Relaxed structures: C2/m Ni3Sn4(001) on I-4 Cu2ZnGeTe4(001)

3 cells of Ni3Sn4(001) on 2 of Cu2ZnGeTe4(001), with [130] along [110]; the film is strained by −1.1% and −1.2% in the plane and +1.2% along its normal. The learned potential PET-MAD placed the film on the substrate, for up to three pairs of terminations. DFT then relaxed up to 6 Å on each side of the interface, with the rest of the substrate held and the rest of the film rigid, and the same atoms of each slab alone.

The interface (16 Cu, 8 Ge, 27 Ni, 36 Sn, 32 Te and 8 Zn atoms), relaxed in r2SCAN+rVV10:
127
Lattice="5.9938 5.9938 0 -5.9938 5.9938 0 0 0 50.4" pbc="T T F"
Ge 1.368 9.97 6.661
Te 1.425 7.291 6.772
Te 1.09 2.091 6.986
Te -1.075 3.926 6.997
Te -1.348 10.322 6.971
Cu 3.636 6.529 7.783
Cu 2.914 8.94 8.405
Zn 0.06 0.183 8.474
Cu 2.967 3.017 8.481
Zn -0.08 5.886 8.492
Te -1.522 7.536 9.941
Te 1.458 10.464 9.949
Te 1.525 4.445 10.035
Te -1.576 1.617 10.07
Cu 0 2.997 11.512
Ge -2.997 5.994 11.512
Ge 2.997 5.994 11.512
Cu 0 8.991 11.512
Te 1.432 1.493 13.02
Te -1.432 4.501 13.02
Te 1.432 7.486 13.02
Te -1.432 10.495 13.02
Cu 0 0 14.495
Zn -2.997 2.997 14.495
Zn 2.997 2.997 14.495
Cu 0 5.994 14.495
Te -4.501 4.562 15.97
Te 1.493 4.562 15.97
Te -1.493 7.426 15.97
Te 4.501 7.426 15.97
Ge 0 2.997 17.477
Cu -2.997 5.994 17.477
Cu 2.997 5.994 17.477
Ge 0 8.991 17.477
Te -1.565 4.489 18.985
Te 4.429 4.489 18.985
Te -4.429 7.498 18.985
Te 1.565 7.498 18.985
Zn 0 0 20.46
Cu -2.997 2.997 20.46
Cu 2.997 2.997 20.46
Zn 0 5.994 20.46
Te -1.504 1.565 21.935
Te 1.504 4.429 21.935
Te -1.504 7.559 21.935
Te 1.504 10.423 21.935
Cu 0 2.997 23.442
Ge -2.997 5.994 23.442
Ge 2.997 5.994 23.442
Cu 0 8.991 23.442
Te 1.4 7.458 24.913
Te -1.299 10.6 24.944
Te 1.485 1.579 24.973
Te -1.454 4.474 24.953
Zn 3.078 3.203 26.425
Cu -0.104 6.035 26.406
Zn 2.969 8.966 26.393
Cu -5.67 5.986 26.621
Te 4.242 7.166 27.834
Te -1.513 7.558 27.909
Te 1.261 4.521 27.956
Te 1.162 9.922 27.989
Cu -3.638 6.189 28.258
Ge 0.675 1.915 28.562
Ni 1.546 5.17 30.436
Sn -2.787 5.266 30.543
Sn 3.038 7.263 30.495
Ni 1.48 9.306 30.485
Ni -4.484 7.29 30.607
Sn -2.748 9.21 30.565
Sn -0.091 7.224 30.946
Sn -0.085 3.278 31.142
Sn -0.06 11.285 31.113
Ni 3.621 5.286 32.042
Ni -2.4 3.235 32.056
Ni -2.351 7.234 32.132
Sn 1.267 5.262 33.015
Sn 1.244 9.235 33.022
Sn -4.706 7.245 33.118
Sn -1.969 5.233 33.671
Sn 4.028 7.251 33.657
Sn -1.956 9.263 33.657
Ni -0.287 3.256 33.813
Ni -0.274 7.238 33.777
Ni -0.289 11.239 33.813
Ni 0.094 1.247 35.453
Ni 0.094 5.242 35.453
Ni 0.094 9.238 35.453
Sn 1.805 3.247 35.566
Sn -4.189 5.245 35.566
Sn 1.805 7.242 35.566
Sn -1.435 3.251 36.208
Sn 4.558 5.249 36.208
Sn -1.435 7.247 36.208
Ni 2.248 5.261 37.158
Ni -3.746 7.259 37.158
Ni 2.248 9.257 37.158
Sn -0.061 1.282 38.112
Sn -0.061 5.278 38.112
Sn -0.061 9.274 38.112
Sn 2.698 3.284 38.748
Sn -3.296 5.282 38.748
Sn 2.698 7.28 38.748
Ni -1.588 3.287 38.865
Ni 4.405 5.285 38.865
Ni -1.588 7.283 38.865
Ni -1.21 1.287 40.517
Ni -1.21 5.283 40.517
Ni -1.21 9.278 40.517
Sn 0.467 3.283 40.676
Sn 0.467 7.279 40.676
Sn 0.467 11.275 40.676
Sn -2.753 3.284 41.216
Sn 3.241 5.282 41.216
Sn -2.753 7.28 41.216
Ni 0.893 1.285 42.231
Ni 0.893 5.281 42.231
Ni 0.893 9.277 42.231
Sn -1.384 5.282 43.304
Sn 4.61 7.279 43.304
Sn -1.384 9.277 43.304
Ni -2.967 3.284 43.673
Ni 3.026 5.281 43.673
Ni -2.967 7.279 43.673
Sn 1.427 3.286 43.788
Sn -4.567 5.284 43.788
Sn 1.427 7.281 43.788

The strained slab of C2/m Ni3Sn4(001) alone (27 Ni and 36 Sn atoms), relaxed in r2SCAN+rVV10:
63
Lattice="5.9938 5.9938 0 -5.9938 5.9938 0 0 0 26.88" pbc="T T F"
Sn 3.138 3.255 6.821
Sn -2.856 5.252 6.821
Sn 3.138 7.25 6.82
Ni 1.536 5.252 6.932
Ni -4.457 7.25 6.932
Ni 1.537 9.248 6.932
Sn -0.037 3.254 7.326
Sn -0.037 7.25 7.326
Sn -0.037 11.246 7.326
Ni -2.335 3.255 8.376
Ni 3.658 5.253 8.376
Ni -2.335 7.251 8.376
Sn 1.309 5.252 9.386
Sn -4.685 7.25 9.386
Sn 1.309 9.248 9.386
Sn -1.932 5.253 9.92
Sn 4.062 7.251 9.92
Sn -1.932 9.249 9.92
Ni -0.254 3.254 10.077
Ni -0.254 7.25 10.077
Ni -0.254 11.246 10.077
Ni 0.133 1.252 11.737
Ni 0.133 5.248 11.737
Ni 0.133 9.243 11.737
Sn 1.844 3.252 11.85
Sn -4.149 5.25 11.85
Sn 1.844 7.248 11.85
Sn -1.396 3.256 12.491
Sn 4.598 5.254 12.491
Sn -1.396 7.252 12.491
Ni 2.287 5.266 13.441
Ni -3.707 7.264 13.441
Ni 2.287 9.262 13.441
Sn -0.021 1.287 14.395
Sn -0.021 5.283 14.395
Sn -0.021 9.279 14.395
Sn 2.737 3.289 15.032
Sn -3.256 5.287 15.032
Sn 2.737 7.285 15.032
Ni -1.549 3.292 15.149
Ni 4.445 5.29 15.149
Ni -1.549 7.288 15.149
Ni -1.171 1.292 16.801
Ni -1.171 5.288 16.801
Ni -1.171 9.284 16.801
Sn 0.507 3.289 16.96
Sn 0.507 7.284 16.96
Sn 0.507 11.28 16.96
Sn -2.713 3.29 17.5
Sn 3.281 5.288 17.5
Sn -2.713 7.285 17.5
Ni 0.933 1.29 18.515
Ni 0.932 5.286 18.515
Ni 0.932 9.282 18.515
Sn -1.344 5.287 19.588
Sn 4.65 7.285 19.588
Sn -1.344 9.283 19.588
Ni -2.928 3.289 19.957
Ni 3.066 5.287 19.957
Ni -2.928 7.285 19.957
Sn 1.466 3.291 20.072
Sn -4.528 5.289 20.072
Sn 1.466 7.287 20.072
